Relaxed point defects in GeSi7 (P-43m)

Each is one defect in a periodic cell, named by the atoms that it adds and removes. Nearby atoms may have rearranged, and its site needn't be the most stable one. Unless it was free, the lattice is the bulk crystal's, which may come from another functional.

One interstitial Li atom (Ge12LiSi84, charge +1), relaxed in r2SCAN:
97
Lattice="5.4685 10.937 5.4685 5.4685 5.4685 -10.937 -5.4685 10.937 -5.4685" pbc="T T T"
Si 1.342 17.838 -14.979
Si -0.003 13.669 -13.666
Si 2.736 16.402 -13.647
Si 4.076 12.317 -12.316
Si 1.372 15.02 -12.312
Si 4.074 23.251 -12.316
Ge -0.001 10.943 -10.942
Ge 5.471 10.945 -10.932
Si 2.741 13.675 -10.931
Ge 0.004 16.414 -10.932
Ge 5.466 16.407 -10.93
Si 2.736 19.138 -10.93
Si 4.078 9.567 -9.567
Si 1.391 12.314 -9.563
Si -1.388 15.033 -9.569
Si 4.088 15.031 -9.55
Si 6.851 17.792 -9.553
Si 4.092 20.497 -9.559
Si 1.386 17.791 -9.548
Si 6.844 23.258 -9.547
Si 0.006 8.2 -8.207
Si 5.435 8.238 -8.167
Si 2.739 10.939 -8.197
Si 0.037 13.707 -8.237
Si 5.47 13.673 -8.201
Si 2.738 16.406 -8.196
Si 8.197 16.4 -8.201
Si 0.003 19.141 -8.203
Si 5.471 19.142 -8.203
Si 2.734 21.869 -8.209
Si 1.385 9.551 -6.856
Si 4.09 12.325 -6.852
Si -1.345 12.371 -6.9
Si 4.086 17.799 -6.854
Si 1.381 20.499 -6.855
Si 6.847 20.498 -6.852
Si 4.077 23.257 -6.858
Si 4.075 6.847 -6.847
Si 6.858 9.565 -6.84
Si 1.39 15.035 -6.839
Si 6.842 15.03 -6.848
Ge -0.001 5.472 -5.468
Si 2.74 8.206 -5.461
Li -2.727 10.929 -5.467
Ge 0.025 10.942 -5.466
Ge 5.476 10.945 -5.467
Si -2.734 13.698 -5.468
Si 2.741 13.669 -5.466
Si 8.197 13.673 -5.471
Ge -0.002 16.412 -5.473
Ge 5.462 16.408 -5.47
Ge 10.912 16.409 -5.467
Si 2.731 19.142 -5.473
Si 8.198 19.139 -5.468
Si 1.392 6.845 -4.092
Si 4.098 9.562 -4.091
Si 1.39 12.332 -4.074
Si 6.853 12.327 -4.084
Si -1.37 15.033 -4.081
Si 4.089 15.029 -4.087
Si 9.55 15.018 -4.082
Si 1.392 17.781 -4.094
Si 6.849 17.786 -4.092
Si 4.096 20.488 -4.098
Si -1.332 9.512 -4.039
Si -0.035 19.103 -2.771
Si 2.735 21.869 -2.759
Si 2.742 5.466 -2.73
Si 0.041 8.167 -2.695
Si 2.744 10.931 -2.735
Si 0.008 13.678 -2.727
Si 5.47 13.673 -2.734
Si 2.735 16.399 -2.731
Si 8.199 16.403 -2.736
Si 1.368 4.096 -1.391
Si 4.084 6.862 -1.386
Si 1.389 9.573 -1.371
Si -1.375 12.333 -1.381
Si 4.085 12.327 -1.387
Si 1.386 15.03 -1.374
Si 6.845 15.029 -1.383
Si 4.091 17.792 -1.394
Si 1.333 20.451 -1.43
Si 2.736 8.205 0.002
Ge 5.471 10.939 -0.007
Si 2.735 13.666 0.002
Si 8.201 13.67 -0.004
Ge 0.003 16.408 0
Si 2.736 19.122 0.002
Si 1.383 6.86 1.384
Si 4.082 9.572 1.37
Si 6.841 12.33 1.377
Si 4.083 15.031 1.372
Si 2.73 5.465 2.731
Si 5.463 13.678 2.727
Si 2.735 16.401 2.733
Si 4.078 12.332 4.072

One interstitial C atom (CGe6Si42, charge +2), loosely relaxed in r2SCAN:
49
Lattice="-5.4685 -5.4685 5.4685 -5.4685 5.4685 5.4685 -5.4685 0 -10.937" pbc="T T T"
Si -6.844 -1.342 -9.559
Si -6.829 1.398 -6.91
Si -8.167 -2.587 -5.513
Ge -5.429 0.105 -5.481
Si -8.23 2.699 -5.534
Ge -10.826 -5.405 -5.345
Si -6.833 -1.264 -4.111
Si -9.568 1.396 -4.099
Si -9.46 -3.84 -3.975
Si -5.426 -2.577 -2.781
Si -11.021 2.681 -2.762
C -8.213 -4.418 -2.732
Si -10.992 -2.573 -2.692
Si -2.661 0.026 -2.694
Si -8.206 0.059 -2.734
Si -5.39 2.683 -2.713
Si -6.957 -3.84 -1.489
Si -15.036 -1.333 -1.366
Si -9.575 -1.27 -1.359
Si -4.064 -1.305 -1.353
Si -12.416 1.387 -1.391
Si -6.838 1.395 -1.374
Si -9.724 3.893 -1.235
Si -8.238 -2.585 0.049
Ge -10.972 0.103 0.009
Ge -5.452 0.052 0.028
Si -8.174 2.699 0.063
Si -12.145 -1.573 1.225
Si -9.455 -4.081 1.39
Si -6.832 -1.31 1.418
Si -9.572 1.401 1.438
Si -4.078 1.444 1.393
Si -6.839 4.136 1.364
Si -5.471 -2.706 2.735
Si -13.674 -0.734 2.728
Si -2.727 0.034 2.708
Si -5.471 2.788 2.734
Si -8.212 0.035 2.766
Si -9.565 -1.344 4.091
Si -4.109 -1.314 4.054
Si -6.864 1.444 4.077
Si -6.783 -4.046 4.159
Ge -11.054 0.064 5.341
Ge -5.489 0.054 5.438
Si -8.205 -2.69 5.477
Si -8.203 2.779 5.463
Si -6.878 -1.295 6.821
Si -9.628 1.423 6.778
Si -8.283 0.031 8.163

One interstitial C atom (CGe6Si42), loosely relaxed in r2SCAN:
49
Lattice="-5.4685 -5.4685 5.4685 -5.4685 5.4685 5.4685 -5.4685 0 -10.937" pbc="T T T"
Si -6.823 -1.35 -9.552
Si -6.811 1.395 -6.913
Si -8.2 -2.592 -5.522
Ge -5.403 0.072 -5.499
Si -8.216 2.669 -5.54
Ge -10.802 -5.384 -5.325
Si -6.814 -1.284 -4.123
Si -9.567 1.383 -4.098
Si -9.437 -3.802 -3.964
C -8.188 -4.355 -2.769
Si -10.996 -2.585 -2.726
Si -5.415 -2.585 -2.74
Si -8.205 0.034 -2.735
Si -2.63 0.036 -2.695
Si -11.014 2.657 -2.74
Si -5.388 2.65 -2.727
Si -6.99 -3.799 -1.524
Si -15.036 -1.342 -1.358
Si -4.036 -1.284 -1.367
Si -12.432 1.388 -1.378
Si -6.843 1.384 -1.37
Si -9.598 -1.28 -1.347
Si -9.679 3.869 -1.26
Ge -5.453 0.043 0.03
Ge -11.009 0.07 0.037
Si -8.221 -2.596 0.051
Si -8.196 2.666 0.079
Si -12.192 -1.604 1.27
Si -9.444 -4.088 1.385
Si -6.855 -1.297 1.43
Si -4.068 1.442 1.384
Si -6.837 4.121 1.359
Si -9.599 1.394 1.452
Si -5.47 -2.674 2.732
Si -2.712 0.04 2.692
Si -5.468 2.781 2.735
Si -13.657 -0.634 2.752
Si -8.227 0.035 2.776
Si -4.086 -1.291 4.033
Si -9.584 -1.353 4.084
Si -6.871 1.443 4.081
Si -6.763 -4.037 4.157
Ge -11.085 0.08 5.316
Ge -5.49 0.044 5.437
Si -8.209 -2.679 5.47
Si -8.201 2.792 5.468
Si -6.904 -1.284 6.834
Si -9.646 1.43 6.773
Si -8.305 0.041 8.163

One interstitial C atom (CGe6Si42, charge -2), loosely relaxed in r2SCAN:
49
Lattice="-5.4685 -5.4685 5.4685 -5.4685 5.4685 5.4685 -5.4685 0 -10.937" pbc="T T T"
Si -6.809 -1.354 -9.549
Si -6.799 1.377 -6.918
Si -8.193 -2.596 -5.529
Ge -5.392 0.031 -5.509
Si -8.199 2.666 -5.548
Ge -10.787 -5.381 -5.317
Si -6.813 -1.292 -4.122
Si -9.561 1.386 -4.097
Si -9.424 -3.812 -3.964
Si -5.406 2.661 -2.752
C -8.238 -4.329 -2.707
Si -10.999 -2.59 -2.743
Si -5.408 -2.588 -2.739
Si -8.206 0.014 -2.735
Si -2.625 0.054 -2.699
Si -11.006 2.658 -2.727
Si -6.987 -3.801 -1.514
Si -15.033 -1.349 -1.359
Si -4.028 -1.284 -1.374
Si -12.426 1.374 -1.386
Si -6.849 1.389 -1.377
Si -9.597 -1.295 -1.349
Si -9.652 3.873 -1.291
Ge -11.01 0.039 0.036
Ge -5.452 0.049 0.024
Si -8.211 -2.591 0.06
Si -8.22 2.663 0.074
Si -12.227 -1.587 1.276
Si -6.853 4.117 1.347
Si -9.449 -4.096 1.378
Si -6.859 -1.286 1.436
Si -4.064 1.451 1.386
Si -9.601 1.373 1.452
Si -5.467 -2.668 2.735
Si -2.701 0.044 2.684
Si -5.472 2.782 2.729
Si -13.604 -0.633 2.798
Si -8.235 0.04 2.789
Si -4.077 -1.287 4.032
Si -9.603 -1.355 4.077
Si -6.876 1.454 4.083
Si -6.763 -4.021 4.157
Ge -11.108 0.086 5.303
Ge -5.49 0.049 5.44
Si -8.214 -2.676 5.46
Si -8.198 2.791 5.477
Si -6.915 -1.279 6.838
Si -9.649 1.448 6.779
Si -8.322 0.059 8.163

One interstitial C atom (CGe6Si42, charge -1, atomic moments summing to 0.3 μB), loosely relaxed in r2SCAN:
49
Lattice="-5.4685 -5.4685 5.4685 -5.4685 5.4685 5.4685 -5.4685 0 -10.937" pbc="T T T"
Si -6.812 -1.354 -9.552
Si -6.806 1.382 -6.922
Si -8.199 -2.59 -5.525
Ge -5.396 0.052 -5.508
Si -8.2 2.662 -5.549
Ge -10.787 -5.378 -5.315
Si -6.811 -1.286 -4.125
Si -9.562 1.39 -4.095
Si -9.425 -3.8 -3.958
C -8.189 -4.348 -2.756
Si -10.996 -2.584 -2.731
Si -5.412 -2.581 -2.737
Si -8.206 0.025 -2.735
Si -2.621 0.045 -2.7
Si -11.014 2.654 -2.725
Si -5.396 2.653 -2.743
Si -6.988 -3.795 -1.519
Si -15.035 -1.347 -1.354
Si -4.028 -1.279 -1.372
Si -12.432 1.379 -1.377
Si -6.849 1.391 -1.374
Si -9.601 -1.283 -1.343
Si -9.666 3.866 -1.276
Ge -5.456 0.045 0.023
Ge -11.017 0.053 0.046
Si -8.217 -2.591 0.055
Si -8.216 2.663 0.08
Si -12.214 -1.607 1.275
Si -6.843 4.118 1.35
Si -9.445 -4.093 1.38
Si -6.858 -1.289 1.435
Si -4.069 1.444 1.382
Si -9.603 1.383 1.458
Si -5.469 -2.669 2.733
Si -2.706 0.04 2.68
Si -5.47 2.784 2.733
Si -13.648 -0.643 2.759
Si -8.233 0.036 2.787
Si -4.081 -1.285 4.029
Si -9.597 -1.354 4.083
Si -6.872 1.444 4.084
Si -6.761 -4.033 4.159
Ge -11.099 0.09 5.308
Ge -5.487 0.046 5.443
Si -8.212 -2.676 5.465
Si -8.199 2.793 5.471
Si -6.91 -1.28 6.838
Si -9.647 1.434 6.776
Si -8.316 0.048 8.167

One interstitial C atom (CGe6Si42, charge +1, atomic moments summing to 0.4 μB), loosely relaxed in r2SCAN:
49
Lattice="-5.4685 -5.4685 5.4685 -5.4685 5.4685 5.4685 -5.4685 0 -10.937" pbc="T T T"
Si -6.832 -1.347 -9.554
Si -6.823 1.396 -6.911
Si -8.18 -2.594 -5.521
Ge -5.417 0.09 -5.489
Si -8.222 2.681 -5.538
Ge -10.814 -5.398 -5.336
Si -6.82 -1.274 -4.12
Si -9.566 1.388 -4.098
Si -9.453 -3.808 -3.978
Si -5.417 -2.583 -2.761
C -8.207 -4.38 -2.734
Si -10.994 -2.584 -2.711
Si -8.205 0.041 -2.736
Si -2.646 0.033 -2.694
Si -11.017 2.669 -2.75
Si -5.395 2.67 -2.72
Si -6.956 -3.806 -1.491
Si -15.035 -1.341 -1.363
Si -9.587 -1.277 -1.352
Si -4.048 -1.296 -1.362
Si -12.424 1.385 -1.39
Si -6.843 1.388 -1.372
Si -9.702 3.887 -1.249
Ge -5.451 0.046 0.027
Ge -10.987 0.09 0.018
Si -8.228 -2.593 0.052
Si -8.187 2.682 0.069
Si -12.173 -1.58 1.244
Si -9.453 -4.081 1.391
Si -6.843 -1.303 1.422
Si -9.583 1.397 1.444
Si -4.073 1.441 1.388
Si -6.841 4.128 1.362
Si -5.471 -2.689 2.734
Si -13.674 -0.689 2.731
Si -2.721 0.035 2.701
Si -5.47 2.783 2.734
Si -8.219 0.034 2.77
Si -4.096 -1.305 4.046
Si -9.578 -1.347 4.086
Si -6.866 1.442 4.079
Si -6.773 -4.041 4.158
Ge -11.067 0.073 5.335
Ge -5.489 0.047 5.439
Si -8.209 -2.685 5.472
Si -8.2 2.783 5.465
Si -6.892 -1.293 6.829
Si -9.635 1.428 6.779
Si -8.295 0.034 8.162

One interstitial Ni atom (Ge12NiSi84, charge -1, atomic moments summing to 0.2 μB), loosely relaxed in r2SCAN:
97
Lattice="5.4685 10.937 5.4685 5.4685 5.4685 -10.937 -5.4685 10.937 -5.4685" pbc="T T T"
Si 1.339 17.808 -15.018
Si 2.736 10.932 -13.667
Si -0.009 13.672 -13.661
Si 2.719 16.335 -13.652
Si 4.078 12.33 -12.323
Si 1.353 15.03 -12.293
Si 4.072 17.801 -12.273
Si 4.075 23.276 -12.312
Si 2.738 8.2 -10.928
Ge 0 10.935 -10.937
Ge 5.456 10.952 -10.918
Si 2.732 13.67 -10.934
Ge -0.014 16.429 -10.919
Si 2.724 19.143 -10.904
Ge 5.452 21.891 -10.919
Si 1.383 12.32 -9.556
Si 4.086 15.025 -9.559
Si 6.847 17.786 -9.556
Si 4.072 9.568 -9.544
Si 6.844 12.334 -9.541
Si -1.386 15.033 -9.546
Si 1.376 17.798 -9.528
Si 4.077 20.504 -9.539
Si 6.851 23.265 -9.541
Si 2.736 5.469 -8.197
Si 0.003 8.204 -8.198
Si 5.446 8.207 -8.193
Si 2.722 10.93 -8.194
Si 8.197 10.952 -8.19
Si 0.008 13.667 -8.215
Si 5.462 13.671 -8.195
Si 2.736 16.395 -8.202
Si 8.198 16.402 -8.196
Si 5.467 19.136 -8.202
Si 2.727 21.877 -8.189
Si 6.855 9.549 -6.853
Si -1.388 12.326 -6.884
Si 4.085 12.315 -6.855
Si 1.391 15.01 -6.856
Si 4.079 17.79 -6.855
Si 6.851 20.49 -6.851
Si 4.066 6.869 -6.843
Si 1.364 9.569 -6.838
Si 6.84 15.03 -6.846
Si 9.551 17.787 -6.847
Si 1.373 20.499 -6.843
Si 4.077 23.263 -6.842
Si 2.735 2.739 -5.456
Ge 0.003 5.468 -5.47
Si 2.723 8.21 -5.461
Ge 5.472 10.93 -5.468
Si -2.751 13.682 -5.525
Si 2.748 13.66 -5.469
Si 8.195 13.68 -5.457
Ge 0.008 16.386 -5.473
Ge 5.464 16.412 -5.462
Si 2.729 19.135 -5.468
Ge -0.021 10.962 -5.446
Si 1.385 6.853 -4.086
Si -1.384 9.538 -4.083
Si 4.09 9.553 -4.084
Si 1.411 12.32 -4.078
Si 6.846 12.322 -4.083
Si 4.084 15.025 -4.086
Si 9.552 15.029 -4.082
Si -1.399 15.06 -4.075
Si 1.379 17.784 -4.089
Si 6.849 17.793 -4.079
Si 4.087 20.487 -4.093
Ni -1.936 12.844 -3.54
Si 2.732 5.469 -2.727
Si 0.009 8.19 -2.732
Si 5.461 8.199 -2.715
Si 2.749 10.922 -2.73
Si 0.054 13.669 -2.713
Si 5.467 13.668 -2.732
Si 2.732 16.402 -2.735
Si 0 19.134 -2.735
Si 2.736 21.859 -2.744
Si 1.354 4.116 -1.386
Si 4.081 6.849 -1.37
Si 1.389 9.549 -1.387
Si 4.08 12.325 -1.382
Si 6.851 15.024 -1.383
Si 1.376 15.05 -1.361
Si 4.085 17.787 -1.388
Si 1.389 20.485 -1.387
Si 2.736 8.196 0.012
Ge 0.006 10.927 -0.005
Ge 5.464 10.943 0.009
Si 2.729 13.671 0.007
Si 2.737 19.126 -0.001
Ge 0.007 21.864 -0.002
Si 4.084 9.561 1.387
Si 6.851 12.325 1.389
Si 4.085 15.03 1.379
Si 5.461 13.669 2.739

One interstitial Ni atom (Ge12NiSi84, charge +1, atomic moments summing to 0.6 μB), relaxed in r2SCAN:
97
Lattice="5.4685 10.937 5.4685 5.4685 5.4685 -10.937 -5.4685 10.937 -5.4685" pbc="T T T"
Si 1.363 17.809 -15.019
Si 4.078 12.315 -12.317
Si 1.379 15.021 -12.34
Si 4.077 23.249 -12.318
Ge -0.002 10.934 -10.931
Si 2.737 13.685 -10.942
Ge 0.01 16.405 -10.94
Si 2.735 19.131 -10.938
Si 4.084 9.549 -9.56
Si 1.39 12.314 -9.564
Si -1.377 15.014 -9.564
Si 4.091 15.026 -9.556
Si 1.386 17.785 -9.554
Si 4.091 20.489 -9.565
Si 5.452 8.205 -8.186
Si -2.737 10.929 -8.187
Si 2.736 10.935 -8.2
Si 0.019 13.675 -8.214
Si 5.472 13.669 -8.205
Si 2.737 16.403 -8.198
Si 0.002 19.137 -8.2
Si 5.467 19.137 -8.204
Si 2.733 21.862 -8.207
Si 8.199 21.874 -8.203
Si 5.464 24.59 -8.192
Si 1.371 9.544 -6.862
Si 6.853 9.549 -6.851
Si -1.371 12.339 -6.862
Si 4.088 12.317 -6.852
Si 4.076 6.842 -6.846
Si 1.382 15.024 -6.844
Si 6.846 15.021 -6.849
Si 4.082 17.792 -6.849
Si 1.381 20.49 -6.85
Si 6.847 20.486 -6.85
Si 4.077 23.242 -6.849
Ge -0.004 5.476 -5.471
Si -2.732 8.204 -5.466
Si 2.732 8.212 -5.465
Ni -2.73 10.907 -5.456
Ge 0.021 10.946 -5.463
Ge 5.474 10.937 -5.47
Si -2.734 13.677 -5.466
Si 2.736 13.665 -5.469
Si 8.205 13.673 -5.467
Ge -0.001 16.406 -5.465
Ge 5.462 16.401 -5.472
Ge 10.913 16.407 -5.472
Si 2.734 19.145 -5.46
Si 8.203 19.132 -5.469
Si 2.732 24.597 -5.463
Si 1.39 6.839 -4.09
Si -1.352 9.526 -4.07
Si 4.093 9.555 -4.088
Si 1.383 12.329 -4.068
Si 6.853 12.316 -4.087
Si -1.378 15.02 -4.087
Si 4.083 15.019 -4.087
Si 9.561 15.008 -4.077
Si 1.387 17.783 -4.088
Si 6.853 17.77 -4.093
Si 4.092 20.487 -4.075
Si -2.728 10.938 -2.752
Si -0.003 2.746 -2.744
Si 2.743 5.46 -2.737
Si 0.024 8.184 -2.716
Si 2.74 10.933 -2.732
Si 0.006 13.686 -2.723
Si 5.47 13.667 -2.735
Si -2.734 16.396 -2.734
Si 2.737 16.403 -2.732
Si 8.204 16.394 -2.732
Si -0.017 19.121 -2.746
Si 5.475 19.123 -2.743
Si 1.38 4.082 -1.388
Si 4.087 6.847 -1.386
Si 1.387 9.555 -1.374
Si -1.38 12.323 -1.398
Si 4.087 12.317 -1.381
Si 1.387 15.032 -1.373
Si 6.844 15.015 -1.376
Si 4.083 17.794 -1.389
Si 1.354 20.468 -1.398
Ge 0.003 5.469 -0.001
Si 2.736 8.194 0.002
Ge -0.002 10.941 -0.004
Ge 5.472 10.936 0.004
Si 2.734 13.669 0.002
Ge 0.003 16.412 0.003
Si 1.383 6.844 1.384
Si 4.084 9.553 1.375
Si 1.381 12.315 1.382
Si 6.848 12.315 1.394
Si 4.08 15.029 1.374
Si 1.383 17.793 1.384
Si 2.732 10.929 2.733
Si 4.084 12.328 4.066

One interstitial Co atom (CoGe6Si42, charge +3, atomic moments summing to 1.9 μB), relaxed in r2SCAN:
49
Lattice="-5.4685 -5.4685 5.4685 -5.4685 5.4685 5.4685 -5.4685 0 -10.937" pbc="T T T"
Si -6.848 1.368 -6.849
Si -8.202 -2.707 -5.472
Ge -5.462 -0.004 -5.464
Si -8.203 2.715 -5.472
Si -9.571 -4.052 -4.073
Si -12.312 -1.382 -4.087
Si -6.83 -1.381 -4.076
Si -9.556 1.367 -4.09
Si -10.906 2.741 -2.769
Si -10.967 -2.73 -2.706
Si -5.454 -2.726 -2.726
Si -8.192 -0.002 -2.739
Si -2.73 -0.009 -2.729
Si -5.42 2.701 -2.695
Si -6.831 -4.065 -1.391
Si -9.538 -1.393 -1.398
Si -4.08 -1.369 -1.376
Si -12.3 1.42 -1.401
Si -6.854 1.388 -1.38
Si -9.562 4.086 -1.385
Si -8.198 -2.742 -0.006
Co -13.668 -0.007 -0.004
Ge -10.896 -0.008 0.002
Ge -5.466 -0.008 -0.004
Ge -0.041 -0.016 -0.012
Si -8.2 2.737 -0.012
Si -9.542 -4.083 1.374
Si -12.278 -1.42 1.409
Si -6.853 -1.369 1.368
Si -1.398 -1.391 1.396
Si -9.546 1.414 1.391
Si -4.079 1.387 1.373
Si -6.862 4.109 1.367
Si -5.482 -2.727 2.72
Si -13.654 -0.014 2.737
Si -8.204 -0.008 2.719
Si -2.745 -0.001 2.737
Si -5.515 2.702 2.684
Si -6.855 -4.057 4.073
Si -9.538 -1.363 4.092
Si -4.106 -1.381 4.07
Si -6.859 1.388 4.09
Si -4.126 4.046 4.055
Si -8.202 -2.732 5.474
Ge -10.932 -0.011 5.463
Ge -5.474 -0.003 5.459
Si -8.205 2.728 5.468
Si -9.573 1.405 6.851
Si -8.219 -0.012 8.194

One interstitial Co atom (CoGe6Si42, charge +1, atomic moments summing to 1.9 μB), relaxed in r2SCAN:
49
Lattice="-5.4685 -5.4685 5.4685 -5.4685 5.4685 5.4685 -5.4685 0 -10.937" pbc="T T T"
Si -6.848 1.38 -6.852
Si -8.201 -2.729 -5.471
Ge -5.467 0 -5.473
Si -8.203 2.738 -5.472
Si -9.585 -4.067 -4.069
Si -6.835 -1.388 -4.084
Si -9.557 1.38 -4.09
Si -10.921 2.75 -2.756
Si -10.954 -2.717 -2.717
Si -5.458 -2.728 -2.732
Si -8.195 0.003 -2.746
Si -2.734 -0.002 -2.736
Si -5.442 2.707 -2.714
Si -6.835 -4.077 -1.39
Si -9.537 -1.387 -1.396
Si -4.082 -1.377 -1.38
Si -12.287 1.399 -1.405
Si -6.851 1.375 -1.38
Si -9.554 4.086 -1.387
Si -8.198 -2.737 -0.005
Co -13.668 -0.004 -0.001
Ge -10.896 -0.001 -0.003
Ge -5.467 -0.002 -0.004
Ge -0.038 -0.001 -0.003
Si -8.198 2.739 -0.007
Si -9.547 -4.093 1.371
Si -12.275 -1.404 1.404
Si -6.851 -1.376 1.373
Si -1.397 -1.388 1.389
Si -9.546 1.398 1.388
Si -4.083 1.375 1.374
Si -6.853 4.096 1.374
Si -5.479 -2.728 2.726
Si -13.662 0 2.734
Si -8.203 -0.002 2.728
Si -2.74 0.002 2.74
Si -5.495 2.706 2.708
Si -6.857 -4.073 4.074
Si -9.548 -1.375 4.088
Si -4.097 -1.39 4.077
Si -6.857 1.375 4.091
Si -4.127 4.064 4.057
Si -8.205 -2.731 5.471
Ge -10.934 -0.002 5.465
Ge -5.467 -0.001 5.464
Si -8.207 2.731 5.468
Si -6.848 -1.381 6.848
Si -9.567 1.392 6.853
Si -8.211 -0.001 8.196

One interstitial Co atom (CoGe6Si42, charge -1, atomic moments summing to 1.4 μB), relaxed in r2SCAN:
49
Lattice="-5.4685 -5.4685 5.4685 -5.4685 5.4685 5.4685 -5.4685 0 -10.937" pbc="T T T"
Si -8.202 -0.004 -8.194
Si -9.557 -1.382 -6.842
Si -6.855 1.38 -6.841
Si -8.202 -2.752 -5.47
Ge -5.457 -0.003 -5.48
Si -8.203 2.759 -5.471
Si -9.582 -4.084 -4.082
Si -12.318 -1.381 -4.071
Si -6.844 -1.382 -4.101
Si -9.548 1.38 -4.1
Si -10.93 2.737 -2.755
Si -10.95 -2.729 -2.716
Si -5.459 -2.725 -2.743
Si -8.2 -0.004 -2.749
Si -2.733 0.005 -2.734
Si -5.449 2.712 -2.721
Si -6.836 -4.074 -1.398
Si -9.546 -1.387 -1.395
Si -4.081 -1.386 -1.384
Si -12.291 1.382 -1.392
Si -6.849 1.375 -1.386
Si -9.553 4.086 -1.407
Si -8.195 -2.739 -0.009
Co -13.666 -0.01 0.006
Ge -10.902 -0.003 0.002
Ge -5.468 0 -0.004
Ge -0.031 -0.003 -0.009
Si -8.191 2.744 -0.017
Si -9.544 -4.087 1.377
Si -12.284 -1.394 1.394
Si -6.851 -1.385 1.377
Si -1.389 -1.387 1.387
Si -9.54 1.407 1.38
Si -4.086 1.374 1.38
Si -6.853 4.084 1.375
Si -5.477 -2.725 2.738
Si -13.662 0 2.716
Si -8.204 0.005 2.727
Si -5.485 2.713 2.715
Si -6.863 -4.063 4.083
Si -9.547 -1.385 4.086
Si -6.859 1.381 4.085
Si -4.115 4.078 4.068
Si -8.213 -2.726 5.479
Ge -10.937 0 5.464
Ge -5.475 0 5.472
Si -8.209 2.729 5.471
Si -9.569 1.396 6.859
Si -8.21 0.001 8.209

One interstitial Co atom (CoGe6Si42, atomic moments summing to 1.1 μB), relaxed in r2SCAN:
49
Lattice="-5.4685 -5.4685 5.4685 -5.4685 5.4685 5.4685 -5.4685 0 -10.937" pbc="T T T"
Si -6.839 1.372 -6.848
Si -9.554 4.073 -6.848
Si -8.264 -2.69 -5.521
Ge -5.472 -0.022 -5.462
Si -8.204 2.721 -5.47
Ge -10.923 5.455 -5.462
Si -9.538 -4.08 -4.098
Si -12.32 -1.392 -4.083
Si -6.861 -1.409 -4.089
Si -9.557 1.373 -4.084
Si -12.317 4.076 -4.081
Si -10.93 -2.743 -2.738
Si -13.674 -0.014 -2.724
Si -8.199 -0.012 -2.743
Si -2.718 -0.003 -2.741
Si -10.936 2.726 -2.726
Si -5.454 2.712 -2.734
Si -6.839 -4.088 -1.385
Si -9.546 -1.391 -1.398
Si -4.068 -1.366 -1.37
Si -12.333 1.386 -1.367
Si -6.85 1.37 -1.387
Si -9.557 4.081 -1.377
Si -8.204 -2.742 -0.009
Ge -10.926 -0.022 0.001
Ge -5.47 -0.001 0.002
Si -8.2 2.727 -0.006
Si -9.548 -4.103 1.375
Si -12.313 -1.411 1.391
Si -6.843 -1.399 1.37
Si -9.546 1.376 1.392
Si -4.083 1.38 1.376
Co -12.445 1.566 1.439
Si -6.843 4.078 1.375
Si -5.473 -2.75 2.721
Si -13.672 -0.024 2.737
Si -8.192 -0.018 2.727
Si -2.727 0.007 2.724
Si -5.464 2.726 2.731
Si -10.894 2.744 2.755
Si -6.838 -4.097 4.091
Si -9.541 -1.397 4.073
Si -4.12 -1.347 4.051
Si -6.854 1.379 4.081
Si -8.2 -2.743 5.465
Ge -10.922 -0.021 5.452
Ge -5.484 0.003 5.475
Si -8.197 2.727 5.474
Si -9.55 1.372 6.847
